Relaxed structures from a DFT study of C on Si's site at the 90° Shockley partial in Si (Fd-3m)

They can include metastable forms and reference structures, such as a clean host or a free molecule. Learned potentials proposed many of the starting structures, and made any amorphous part.

The defect in the dipole's cell (CSi575), relaxed in r2SCAN:
576
Lattice="18.8602 -18.9094 0.0129 21.0645 18.9094 -0.0214 0 0 15.3992" pbc="T T T"
Si 19.641 -16.149 0.019
Si 21.829 -15.346 0.019
Si 15.075 -12.994 0.015
Si 21.741 -12.987 0.013
Si 17.297 -12.198 0.016
Si 23.924 -12.157 0.011
Si 10.551 -9.868 0.017
Si 17.27 -9.832 0.011
Si 23.903 -9.814 0.006
Si 19.498 -9.045 0.009
Si 19.535 -6.685 0.007
Si 8.26 -5.885 0.011
Si 15.076 -5.893 0.005
Si 21.767 -5.894 0.001
Si 15.178 -3.527 0.005
Si 3.676 -2.76 0.021
Si 17.456 -2.754 0.003
Si 17.742 -0.404 0.014
Si 1.078 0.396 0.03
Si 19.98 0.398 -0.004
Si 20.261 2.748 0.007
Si 34.018 2.708 0.015
Si 7.339 2.791 0.002
Si 13.743 2.9 0.017
Si 29.336 3.418 0.041
Si 22.512 3.539 0.007
Si 15.954 3.608 0.008
Si 36.227 3.55 0.005
Si 29.362 5.819 0.022
Si 16.014 5.943 0.01
Si 22.619 5.897 0.005
Si 31.609 6.639 0
Si 18.226 6.711 0.004
Si 24.867 6.664 0.008
Si 24.895 9.034 0.005
Si 11.639 9.069 -0.009
Si 18.246 9.057 0.005
Si 13.846 9.827 0.025
Si 20.455 9.847 -0.001
Si 27.129 9.823 0.016
Si 20.418 12.203 -0.004
Si 27.103 12.2 0.002
Si 16.014 12.943 -0.013
Si 22.629 12.99 -0.004
Si 22.531 15.35 -0.007
Si 18.095 16.135 -0.011
Si 30.495 -2.83 0.088
Si 3.345 -0.4 0.081
Si 7.629 0.427 0.072
Si 13.821 12.159 0.056
Si 13.35 0.617 0.263
Si 31.115 -0.608 0.651
Si 11.136 0.618 1.255
Si 33.319 -0.603 1.651
Si 11.725 -3.424 1.806
Si 27.36 -2.791 1.847
Si 10.579 2.869 1.76
Si 16.324 -16.146 1.942
Si 18.525 -15.344 1.944
Si 18.425 -12.987 1.939
Si 25.025 -12.955 1.921
Si 13.899 -12.254 1.938
Si 20.632 -12.195 1.936
Si 13.898 -9.861 1.93
Si 20.602 -9.838 1.932
Si 27.186 -9.812 1.904
Si 16.139 -9.059 1.938
Si 29.389 -9.05 1.904
Si 9.432 -9.045 1.944
Si 22.81 -9.038 1.933
Si 16.177 -6.682 1.939
Si 22.844 -6.688 1.929
Si 29.375 -6.717 1.895
Si 9.437 -6.639 1.931
Si 18.428 -5.903 1.933
Si 25.058 -5.903 1.917
Si 11.69 -5.824 1.87
Si 25.147 -3.55 1.924
Si 18.557 -3.54 1.926
Si 33.693 -2.899 1.904
Si 20.824 -2.754 1.904
Si 14.065 -2.697 1.908
Si 21.053 -0.4 1.912
Si 27.599 -0.438 1.889
Si 23.319 0.386 1.867
Si 37.698 0.401 1.912
Si 23.628 2.732 1.917
Si 4.076 2.762 1.934
Si 16.967 2.758 1.938
Si 25.932 3.447 1.898
Si 32.732 3.385 1.931
Si 19.194 3.547 1.935
Si 6.227 3.611 1.905
Si 12.711 3.735 1.923
Si 25.998 5.836 1.912
Si 32.723 5.8 1.922
Si 19.297 5.902 1.931
Si 12.732 6.043 1.932
Si 14.948 6.742 1.936
Si 21.523 6.694 1.929
Si 8.343 6.774 1.861
Si 28.268 9.021 1.939
Si 14.95 9.069 1.946
Si 21.554 9.054 1.928
Si 17.15 9.849 1.93
Si 23.782 9.838 1.927
Si 17.111 12.193 1.926
Si 23.754 12.204 1.925
Si 19.304 12.988 1.922
Si 25.978 13.004 1.928
Si 19.202 15.339 1.914
Si 21.389 16.14 1.917
Si 21.073 18.5 1.925
Si 31.576 -5.993 2.007
Si 31.498 -3.669 2.039
Si 4.83 -3.538 1.95
Si 7.056 -2.708 1.958
Si 14.531 -0.367 2.011
Si 4.476 0.413 2.001
Si 16.75 0.404 1.962
Si 30.383 2.641 2.031
Si 28.253 6.619 1.96
Si 6.79 -0.34 2.107
Si 29.796 0.337 2.32
Si 11.236 -0.34 3.464
Si 34.235 0.334 3.675
Si 9.468 3.688 3.694
Si 26.089 -9.065 3.837
Si 12.78 -9.031 3.847
Si 26.093 -6.738 3.845
Si 12.799 -6.63 3.824
Si 28.304 -6.028 3.845
Si 28.319 -3.725 3.81
Si 21.861 -3.55 3.85
Si 24.084 -2.758 3.848
Si 10.665 -2.648 3.755
Si 24.292 -0.406 3.829
Si 36.55 -0.417 3.781
Si 1.096 0.402 3.845
Si 26.511 0.357 3.785
Si 33.983 2.702 3.829
Si 13.684 2.791 3.832
Si 22.53 3.535 3.844
Si 36.208 3.53 3.836
Si 22.632 5.898 3.847
Si 9.448 6.014 3.763
Si 24.884 6.662 3.839
Si 11.635 6.797 3.844
Si 24.915 9.043 3.843
Si 11.623 9.123 3.843
Si 20.408 12.193 3.848
Si 27.147 12.246 3.848
Si 22.617 12.978 3.848
Si 22.511 15.337 3.843
Si 18.078 16.143 3.828
Si 19.646 -16.147 3.869
Si 21.832 -15.342 3.87
Si 15.065 -13.012 3.859
Si 21.735 -12.991 3.862
Si 17.289 -12.213 3.861
Si 23.927 -12.192 3.857
Si 10.551 -9.873 3.864
Si 17.266 -9.847 3.859
Si 23.891 -9.849 3.854
Si 19.491 -9.059 3.857
Si 19.528 -6.699 3.855
Si 15.063 -5.868 3.862
Si 21.753 -5.904 3.853
Si 8.324 -5.807 3.865
Si 34.778 -3.609 3.862
Si 15.146 -3.49 3.864
Si 8.312 -3.39 3.855
Si 3.648 -2.769 3.866
Si 17.448 -2.743 3.857
Si 3.33 -0.407 3.87
Si 17.729 -0.392 3.92
Si 13.432 0.431 3.904
Si 20 0.394 3.871
Si 20.277 2.745 3.854
Si 26.99 2.684 3.878
Si 7.295 2.896 3.856
Si 15.903 3.556 3.859
Si 29.358 5.814 3.918
Si 15.991 5.909 3.861
Si 31.61 6.631 3.856
Si 18.208 6.689 3.855
Si 18.233 9.04 3.852
Si 13.846 9.829 3.871
Si 20.443 9.836 3.853
Si 27.152 9.851 3.856
Si 13.825 12.152 3.899
Si 16.006 12.96 3.856
Si 30.448 -2.866 4.011
Si 29.325 3.415 3.982
Si 7.703 0.604 4.123
Si 29.899 -0.617 4.531
Si 9.908 0.611 5.124
Si 27.69 -0.624 5.531
Si 10.445 2.856 5.627
Si 11.722 -3.434 5.739
Si 33.402 -0.432 5.715
Si 37.686 0.392 5.702
Si 8.355 6.753 5.714
Si 21.093 18.507 5.741
Si 16.296 -16.157 5.787
Si 18.505 -15.358 5.792
Si 18.413 -12.998 5.79
Si 25.023 -12.942 5.796
Si 13.941 -12.207 5.784
Si 20.622 -12.208 5.788
Si 20.589 -9.852 5.786
Si 13.918 -9.831 5.771
Si 27.192 -9.823 5.759
Si 9.432 -9.051 5.791
Si 22.797 -9.059 5.779
Si 29.394 -9.052 5.792
Si 16.154 -9.047 5.782
Si 16.187 -6.679 5.778
Si 22.82 -6.714 5.781
Si 29.39 -6.73 5.799
Si 9.438 -6.648 5.787
Si 31.594 -5.997 5.84
Si 18.433 -5.904 5.78
Si 25.03 -5.943 5.774
Si 11.687 -5.832 5.764
Si 4.816 -3.555 5.78
Si 25.094 -3.609 5.776
Si 18.544 -3.546 5.78
Si 27.302 -2.905 5.763
Si 20.793 -2.751 5.779
Si 33.686 -2.794 5.781
Si 7.026 -2.71 5.771
Si 14.036 -2.694 5.818
Si 21.066 -0.402 5.792
Si 4.315 0.407 5.821
Si 16.595 0.406 5.846
Si 23.302 0.401 5.775
Si 16.958 2.75 5.785
Si 23.603 2.749 5.783
Si 4.079 2.772 5.783
Si 19.195 3.536 5.778
Si 25.879 3.514 5.785
Si 32.857 3.504 5.789
Si 6.236 3.631 5.8
Si 12.653 3.603 5.754
Si 19.298 5.896 5.777
Si 25.977 5.88 5.783
Si 32.785 5.878 5.777
Si 12.692 5.955 5.762
Si 14.911 6.704 5.783
Si 21.527 6.683 5.775
Si 28.232 6.654 5.815
Si 14.926 9.044 5.795
Si 21.556 9.044 5.774
Si 28.261 9.042 5.79
Si 17.136 9.822 5.776
Si 23.786 9.817 5.774
Si 17.107 12.164 5.771
Si 23.751 12.187 5.769
Si 19.295 12.987 5.77
Si 25.971 12.988 5.771
Si 19.187 15.344 5.762
Si 21.383 16.142 5.765
Si 31.559 -3.676 5.889
Si 6.525 -0.374 5.883
Si 14.271 -0.332 5.947
Si 30.634 2.674 5.893
Si 31.219 0.366 6.184
Si 9.814 -0.372 7.309
Si 26.773 0.317 7.546
Si 10.413 -2.681 7.595
Si 24.452 -0.413 7.641
Si 34.509 0.368 7.602
Si 9.464 3.68 7.587
Si 9.44 6.004 7.641
Si 19.64 -16.15 7.717
Si 21.828 -15.348 7.718
Si 15.072 -12.997 7.715
Si 21.739 -12.99 7.713
Si 17.294 -12.201 7.717
Si 23.923 -12.16 7.712
Si 10.552 -9.868 7.718
Si 17.265 -9.836 7.713
Si 23.899 -9.818 7.708
Si 12.789 -9.053 7.699
Si 19.491 -9.051 7.711
Si 26.105 -9.034 7.685
Si 12.821 -6.666 7.676
Si 19.526 -6.69 7.712
Si 26.126 -6.695 7.702
Si 8.261 -5.886 7.71
Si 15.078 -5.894 7.707
Si 21.754 -5.901 7.708
Si 28.336 -5.923 7.726
Si 34.775 -3.63 7.695
Si 8.187 -3.511 7.697
Si 15.186 -3.527 7.709
Si 21.866 -3.542 7.71
Si 3.672 -2.76 7.717
Si 17.467 -2.756 7.714
Si 24.099 -2.754 7.7
Si 17.745 -0.405 7.716
Si 36.717 -0.412 7.663
Si 1.076 0.395 7.728
Si 19.983 0.395 7.699
Si 20.265 2.745 7.709
Si 27.028 2.675 7.674
Si 34.014 2.703 7.717
Si 7.34 2.793 7.701
Si 13.742 2.903 7.713
Si 22.517 3.538 7.711
Si 36.223 3.547 7.705
Si 15.954 3.609 7.705
Si 29.365 5.816 7.728
Si 16.013 5.945 7.706
Si 22.621 5.896 7.707
Si 31.61 6.638 7.702
Si 18.225 6.711 7.701
Si 24.871 6.653 7.719
Si 11.637 6.766 7.689
Si 24.898 9.027 7.709
Si 11.627 9.095 7.705
Si 18.244 9.058 7.702
Si 13.841 9.831 7.725
Si 20.454 9.847 7.697
Si 27.13 9.821 7.716
Si 20.416 12.203 7.694
Si 27.103 12.199 7.702
Si 16.009 12.945 7.691
Si 22.627 12.988 7.693
Si 22.527 15.349 7.688
Si 18.08 16.132 7.693
Si 28.375 -3.585 7.77
Si 3.343 -0.4 7.779
Si 7.629 0.429 7.771
Si 29.336 3.415 7.757
Si 13.816 12.162 7.756
Si 30.584 -2.853 7.855
Si 13.35 0.618 7.96
Si 31.119 -0.612 8.375
Si 11.136 0.618 8.953
Si 33.327 -0.601 9.364
Si 11.725 -3.424 9.505
Si 10.579 2.87 9.458
Si 16.325 -16.146 9.641
Si 18.526 -15.344 9.643
Si 18.425 -12.987 9.639
Si 25.025 -12.955 9.623
Si 13.898 -12.257 9.639
Si 20.632 -12.196 9.637
Si 13.897 -9.863 9.631
Si 20.602 -9.839 9.633
Si 27.185 -9.814 9.608
Si 16.138 -9.06 9.641
Si 9.432 -9.045 9.644
Si 22.809 -9.039 9.635
Si 29.387 -9.048 9.647
Si 16.177 -6.682 9.643
Si 22.842 -6.689 9.633
Si 9.437 -6.639 9.63
Si 18.427 -5.903 9.641
Si 25.056 -5.906 9.631
Si 11.69 -5.824 9.569
Si 25.149 -3.553 9.63
Si 4.83 -3.537 9.647
Si 33.705 -2.894 9.645
Si 14.065 -2.698 9.608
Si 27.591 -0.45 9.596
Si 21.055 -0.4 9.618
Si 23.323 0.385 9.566
Si 37.704 0.402 9.614
Si 23.627 2.73 9.625
Si 4.075 2.761 9.633
Si 16.967 2.759 9.636
Si 25.933 3.438 9.644
Si 32.728 3.377 9.635
Si 19.194 3.547 9.633
Si 6.227 3.61 9.605
Si 12.711 3.736 9.619
Si 25.999 5.83 9.638
Si 32.721 5.795 9.623
Si 19.297 5.902 9.628
Si 12.732 6.044 9.628
Si 14.948 6.742 9.633
Si 21.523 6.694 9.629
Si 8.343 6.772 9.562
Si 28.268 9.021 9.64
Si 14.95 9.07 9.644
Si 21.554 9.054 9.626
Si 17.15 9.849 9.628
Si 23.782 9.838 9.627
Si 17.111 12.192 9.626
Si 23.754 12.204 9.623
Si 19.304 12.988 9.621
Si 25.977 13.005 9.626
Si 19.202 15.338 9.612
Si 21.39 16.14 9.613
Si 21.076 18.5 9.625
Si 29.372 -6.713 9.67
Si 31.583 -6.012 9.722
Si 18.555 -3.541 9.653
Si 20.822 -2.754 9.654
Si 27.362 -2.799 9.749
Si 7.056 -2.708 9.655
Si 14.531 -0.367 9.708
Si 4.476 0.413 9.7
Si 16.75 0.404 9.661
Si 30.379 2.618 9.748
Si 28.252 6.618 9.665
Si 31.522 -3.695 9.803
Si 6.79 -0.34 9.806
Si 29.781 0.305 10.053
Si 11.235 -0.34 11.162
Si 34.244 0.337 11.38
Si 9.468 3.684 11.394
Si 26.09 -9.072 11.54
Si 12.778 -9.032 11.547
Si 12.796 -6.631 11.525
Si 10.662 -2.648 11.453
Si 24.295 -0.411 11.526
Si 36.559 -0.416 11.485
Si 26.531 0.264 11.544
Si 1.099 0.403 11.546
Si 33.99 2.704 11.53
Si 13.684 2.788 11.527
Si 22.526 3.535 11.547
Si 36.213 3.533 11.536
Si 22.63 5.899 11.549
Si 9.45 6.009 11.463
Si 24.88 6.669 11.547
Si 11.64 6.779 11.549
Si 18.235 9.039 11.549
Si 24.912 9.048 11.546
Si 20.41 12.193 11.547
Si 27.146 12.248 11.546
Si 22.618 12.98 11.546
Si 22.514 15.338 11.539
Si 18.099 16.146 11.535
Si 19.648 -16.146 11.569
Si 21.833 -15.341 11.57
Si 15.068 -13.009 11.559
Si 21.736 -12.989 11.562
Si 17.293 -12.21 11.562
Si 23.927 -12.191 11.558
Si 10.549 -9.874 11.564
Si 17.271 -9.844 11.56
Si 23.893 -9.847 11.556
Si 19.497 -9.054 11.559
Si 19.536 -6.694 11.56
Si 26.093 -6.747 11.556
Si 28.27 -5.96 11.608
Si 15.06 -5.867 11.564
Si 21.764 -5.898 11.56
Si 8.323 -5.806 11.564
Si 34.807 -3.61 11.577
Si 15.138 -3.49 11.569
Si 21.922 -3.549 11.586
Si 8.31 -3.39 11.553
Si 3.651 -2.769 11.563
Si 24.177 -2.762 11.597
Si 17.436 -2.741 11.567
Si 3.332 -0.407 11.57
Si 17.728 -0.391 11.622
Si 13.431 0.43 11.6
Si 19.999 0.397 11.573
Si 27.005 2.622 11.619
Si 20.273 2.748 11.555
Si 7.295 2.893 11.556
Si 15.902 3.557 11.557
Si 29.357 5.811 11.619
Si 15.991 5.909 11.558
Si 31.608 6.629 11.556
Si 18.208 6.689 11.552
Si 11.634 9.1 11.557
Si 13.853 9.819 11.577
Si 20.444 9.836 11.551
Si 27.151 9.854 11.556
Si 13.836 12.141 11.61
Si 16.014 12.957 11.561
Si 29.325 3.409 11.69
Si 28.198 -3.631 11.835
Si 30.411 -2.908 11.763
Si 7.702 0.602 11.823
Si 29.855 -0.681 12.271
Si 9.907 0.608 12.823
Si 27.632 -0.955 13.26
Si 10.445 2.853 13.327
Si 11.714 -3.434 13.439
Si 33.387 -0.432 13.407
Si 37.692 0.397 13.404
Si 8.356 6.746 13.414
Si 21.098 18.508 13.442
Si 16.304 -16.151 13.486
Si 18.512 -15.35 13.492
Si 18.423 -12.987 13.49
Si 25.023 -12.945 13.496
Si 13.943 -12.206 13.484
Si 20.634 -12.19 13.488
Si 13.919 -9.829 13.471
Si 20.612 -9.827 13.485
Si 27.194 -9.832 13.459
Si 9.43 -9.05 13.49
Si 29.397 -9.067 13.493
Si 16.155 -9.045 13.481
Si 22.825 -9.019 13.479
Si 16.187 -6.677 13.478
Si 22.872 -6.657 13.48
Si 29.389 -6.748 13.499
Si 9.435 -6.648 13.486
Si 31.594 -6.005 13.544
Si 18.433 -5.902 13.48
Si 25.098 -5.855 13.471
Si 11.684 -5.832 13.463
Si 4.815 -3.554 13.48
Si 18.55 -3.545 13.479
Si 25.445 -3.498 13.467
C 27.328 -2.902 13.451
Si 20.804 -2.751 13.478
Si 33.7 -2.791 13.481
Si 7.026 -2.71 13.471
Si 14.025 -2.693 13.518
Si 21.068 -0.4 13.492
Si 4.316 0.406 13.522
Si 16.592 0.409 13.545
Si 23.306 0.396 13.476
Si 23.6 2.745 13.482
Si 4.079 2.771 13.482
Si 16.955 2.752 13.484
Si 19.19 3.539 13.477
Si 25.878 3.505 13.484
Si 32.864 3.508 13.487
Si 6.235 3.629 13.5
Si 12.657 3.59 13.454
Si 12.7 5.937 13.462
Si 19.295 5.898 13.477
Si 25.978 5.876 13.482
Si 32.787 5.88 13.476
Si 14.914 6.698 13.484
Si 21.524 6.685 13.474
Si 28.23 6.658 13.511
Si 14.934 9.038 13.498
Si 21.555 9.046 13.474
Si 28.259 9.044 13.488
Si 17.142 9.817 13.476
Si 23.782 9.826 13.473
Si 17.116 12.159 13.472
Si 23.75 12.193 13.468
Si 19.302 12.987 13.47
Si 25.971 12.99 13.47
Si 19.206 15.344 13.464
Si 21.396 16.144 13.466
Si 31.582 -3.684 13.601
Si 6.525 -0.375 13.583
Si 14.268 -0.33 13.646
Si 30.644 2.678 13.587
Si 31.195 0.365 13.871
Si 9.814 -0.373 15.01
Si 28.234 -3.487 15.138
Si 26.779 0.24 15.213
Si 24.196 -2.762 15.343
Si 10.41 -2.681 15.296
Si 24.453 -0.417 15.348
Si 34.5 0.371 15.292
Si 27.042 2.627 15.336
Si 9.464 3.676 15.287
Si 9.441 5.999 15.341
Si 12.787 -9.053 15.397
Si 26.108 -9.035 15.382
Si 12.818 -6.666 15.375
Si 26.133 -6.697 15.388
Si 28.313 -5.856 15.364
Si 34.797 -3.631 15.382
Si 8.185 -3.511 15.398
Si 21.93 -3.543 15.371
Si 36.712 -0.41 15.358
Si 11.643 6.746 15.384
